Relaxed point defects in CuGaSe2 (I-42d)

Each is one defect in a periodic cell, named by the atoms that it adds and removes. Nearby atoms may have rearranged, and its site needn't be the most stable one. Unless it was free, the lattice is the bulk crystal's, which may come from another functional.

One Ga vacancy (Cu16Ga15Se32), relaxed in r2SCAN+rVV10:
63
Lattice="-11.1651 0 0 0 -11.1651 0 16.7476 16.7476 11.0492" pbc="T T T"
Cu -11.145 -11.145 0.011
Se -6.931 -6.953 1.361
Se -1.349 -6.964 1.361
Se -4.192 -4.173 1.361
Se 1.39 -4.161 1.362
Se -6.932 -1.369 1.363
Se -1.346 -1.376 1.394
Se -4.192 1.408 1.363
Se 1.387 1.415 1.394
Cu -5.553 -2.762 2.742
Cu -5.571 2.802 2.742
Ga -2.758 -5.555 2.759
Ga 2.8 -5.571 2.759
Cu 0.111 -2.719 2.793
Ga 2.737 -0.08 2.818
Ga -2.695 0.12 2.818
Cu -0.07 2.759 2.792
Se -1.366 -4.119 4.133
Se 4.201 -4.124 4.129
Se -4.144 -1.389 4.118
Se 4.186 1.428 4.118
Se -4.159 4.163 4.129
Se 1.406 4.159 4.132
Se 1.309 -1.301 4.227
Se -1.267 1.34 4.226
Cu 2.745 -2.72 5.438
Cu -2.703 2.759 5.438
Ga 5.603 0.02 5.491
Ga 0.02 5.603 5.521
Ga 5.604 5.602 5.507
Cu 8.446 -2.703 5.575
Cu 2.759 2.744 5.574
Se 1.341 1.308 6.786
Se 9.866 9.897 6.787
Se 7.047 1.405 6.88
Se 4.164 4.2 6.884
Se 9.777 4.186 6.895
Se 1.429 7.019 6.895
Se 7.043 7.005 6.885
Se 4.16 9.799 6.881
Ga 11.285 2.737 8.195
Ga 11.086 8.467 8.195
Cu 8.447 11.095 8.221
Cu 2.76 11.275 8.219
Ga 5.612 2.799 8.253
Cu 2.803 5.611 8.271
Cu 8.404 5.594 8.272
Ga 5.596 8.405 8.254
Se 12.574 4.232 9.65
Se 12.581 9.819 9.618
Se 9.79 12.552 9.62
Se 6.993 4.233 9.652
Se 4.213 6.972 9.651
Se 9.798 6.972 9.651
Se 7.005 9.815 9.651
Se 4.202 12.554 9.65
Cu 11.186 5.602 11.031
Ga 8.389 8.364 11.042
Ga 13.948 8.4 11.019
Cu 5.604 11.185 11.031
Cu 11.186 11.185 11.003
Ga 8.423 13.971 11.02
Ga 13.983 14.005 11.041
